Relaxed crystal structures

Ca4Sn4O11 (P1), relaxed in r2SCAN:
{"group": "P1", "cell": {"a": 5.549, "b": 5.646, "c": 7.994, "alpha": 89.06, "beta": 90.45, "gamma": 88.28}, "sites": [["Ca", "1a", 0, 0, 0], ["Ca", "1a", 0.0145, 0.0862, 0.489], ["Ca", "1a", 0.4973, 0.6117, 0.4936], ["Ca", "1a", 0.5266, 0.5108, -0.0003], ["Sn", "1a", 0.0132, 0.5464, 0.2445], ["Sn", "1a", -0.0048, 0.5561, 0.7444], ["Sn", "1a", 0.4946, 0.0812, 0.734], ["Sn", "1a", 0.5118, 0.0514, 0.2421], ["O", "1a", 0.1151, 0.5866, -0.0078], ["O", "1a", 0.2103, 0.8442, 0.2934], ["O", "1a", 0.2172, 0.8151, 0.6774], ["O", "1a", 0.3134, 0.3467, 0.3115], ["O", "1a", 0.4068, 0.0979, -0.0003], ["O", "1a", 0.6224, -0.0042, 0.483], ["O", "1a", 0.7141, 0.7516, 0.1848], ["O", "1a", 0.6954, 0.7595, 0.7935], ["O", "1a", 0.8409, 0.2441, 0.7919], ["O", "1a", 0.8139, 0.2545, 0.1888], ["O", "1a", 0.9091, 0.5006, 0.4937]]}

Ra4Sn4O11 (Amm2), relaxed in r2SCAN:
{"group": "Amm2", "cell": {"a": 8.535, "b": 8.501, "c": 8.361}, "sites": [["Ra", "8f", 0.243, 0.248, 0], ["Sn", "2a", 0, 0, 0.2476], ["Sn", "2a", 0, 0, 0.7461], ["Sn", "2b", 0.5, 0, 0.26], ["Sn", "2b", 0.5, 0, 0.7695], ["O", "2a", 0, 0, 0.4994], ["O", "2a", 0, 0, 0.9928], ["O", "2b", 0.5, 0, 0.0114], ["O", "4c", 0.2365, 0, 0.245], ["O", "4c", 0.2515, 0, 0.7436], ["O", "4d", 0, 0.2467, 0.7457], ["O", "4e", 0.5, 0.231, 0.7288]]}

Ba4Sn4O11 (Amm2), relaxed in r2SCAN:
{"group": "Amm2", "cell": {"a": 8.426, "b": 8.388, "c": 8.198}, "sites": [["Ba", "8f", 0.2435, 0.2454, 0], ["Sn", "2a", 0, 0, 0.2467], ["Sn", "2a", 0, 0, 0.7438], ["Sn", "2b", 0.5, 0, 0.2646], ["Sn", "2b", 0.5, 0, 0.7626], ["O", "2a", 0, 0, 0.4967], ["O", "2a", 0, 0, 0.9919], ["O", "2b", 0.5, 0, 0.0086], ["O", "4c", 0.2395, 0, 0.2423], ["O", "4c", 0.2514, 0, 0.7394], ["O", "4d", 0, 0.2476, 0.744], ["O", "4e", 0.5, 0.235, 0.7252]]}

Mg4Sn4O11 (P1), relaxed in r2SCAN:
{"group": "P1", "cell": {"a": 5.315, "b": 5.317, "c": 7.7, "alpha": 88.52, "beta": 90.59, "gamma": 88.62}, "sites": [["Mg", "1a", 0, 0, 0], ["Mg", "1a", -0.0156, 0.0388, 0.4893], ["Mg", "1a", 0.506, 0.5755, 0.4961], ["Mg", "1a", 0.5015, 0.5078, -0.0077], ["Sn", "1a", -0.0034, 0.5507, 0.2239], ["Sn", "1a", -0.0136, 0.5068, 0.7289], ["Sn", "1a", 0.4807, 0.045, 0.7087], ["Sn", "1a", 0.4988, 0.0545, 0.2164], ["O", "1a", 0.1351, 0.625, -0.0383], ["O", "1a", 0.1425, 0.908, 0.2625], ["O", "1a", 0.1993, 0.7574, 0.6058], ["O", "1a", 0.3499, 0.4043, 0.2867], ["O", "1a", 0.3587, 0.135, -0.0306], ["O", "1a", 0.64, -0.0772, 0.447], ["O", "1a", 0.7023, 0.769, 0.1119], ["O", "1a", 0.6352, 0.6557, 0.7586], ["O", "1a", 0.8846, 0.1393, 0.7595], ["O", "1a", 0.7941, 0.2748, 0.1142], ["O", "1a", 0.8698, 0.4197, 0.4636]]}

Zn4Sn4O11 (P1), relaxed in r2SCAN:
{"group": "P1", "cell": {"a": 5.354, "b": 5.258, "c": 7.839, "alpha": 88.63, "beta": 90.53, "gamma": 88.84}, "sites": [["Zn", "1a", 0, 0, 0], ["Zn", "1a", -0.0284, 0.0323, 0.4828], ["Zn", "1a", 0.472, 0.561, 0.5], ["Zn", "1a", 0.4645, 0.5079, -0.014], ["Sn", "1a", -0.0272, 0.5306, 0.2353], ["Sn", "1a", -0.0448, 0.5139, 0.7347], ["Sn", "1a", 0.4713, 0.0516, 0.7135], ["Sn", "1a", 0.483, 0.0371, 0.2289], ["O", "1a", 0.0974, 0.6173, -0.027], ["O", "1a", 0.1346, 0.8733, 0.2763], ["O", "1a", 0.1783, 0.7663, 0.6216], ["O", "1a", 0.3097, 0.3632, 0.3172], ["O", "1a", 0.3558, 0.1334, -0.0148], ["O", "1a", 0.619, -0.0833, 0.4633], ["O", "1a", 0.6543, 0.7179, 0.1425], ["O", "1a", 0.6139, 0.6693, 0.7741], ["O", "1a", 0.8627, 0.1481, 0.7791], ["O", "1a", 0.7965, 0.2269, 0.1446], ["O", "1a", 0.8487, 0.414, 0.4799]]}

Cd4Sn4O11 (P1), relaxed in r2SCAN:
{"group": "P1", "cell": {"a": 5.572, "b": 5.524, "c": 7.988, "alpha": 88.22, "beta": 90.5, "gamma": 89.75}, "sites": [["Cd", "1a", 0, 0, 0], ["Cd", "1a", 0.0038, 0.0624, 0.4831], ["Cd", "1a", 0.4764, 0.5653, 0.4976], ["Cd", "1a", 0.4885, 0.5065, -0.0072], ["Sn", "1a", -0.0107, 0.5349, 0.237], ["Sn", "1a", -0.0346, 0.5424, 0.7366], ["Sn", "1a", 0.494, 0.0616, 0.7186], ["Sn", "1a", 0.4981, 0.0353, 0.2329], ["O", "1a", 0.0951, 0.5873, -0.0197], ["O", "1a", 0.1801, 0.844, 0.2791], ["O", "1a", 0.2038, 0.7871, 0.6535], ["O", "1a", 0.2977, 0.3368, 0.3061], ["O", "1a", 0.3931, 0.1029, -0.0131], ["O", "1a", 0.6171, -0.0421, 0.4706], ["O", "1a", 0.6918, 0.7366, 0.1641], ["O", "1a", 0.6586, 0.7201, 0.7821], ["O", "1a", 0.8613, 0.1964, 0.7738], ["O", "1a", 0.7986, 0.2396, 0.1717], ["O", "1a", 0.8806, 0.4703, 0.4846]]}
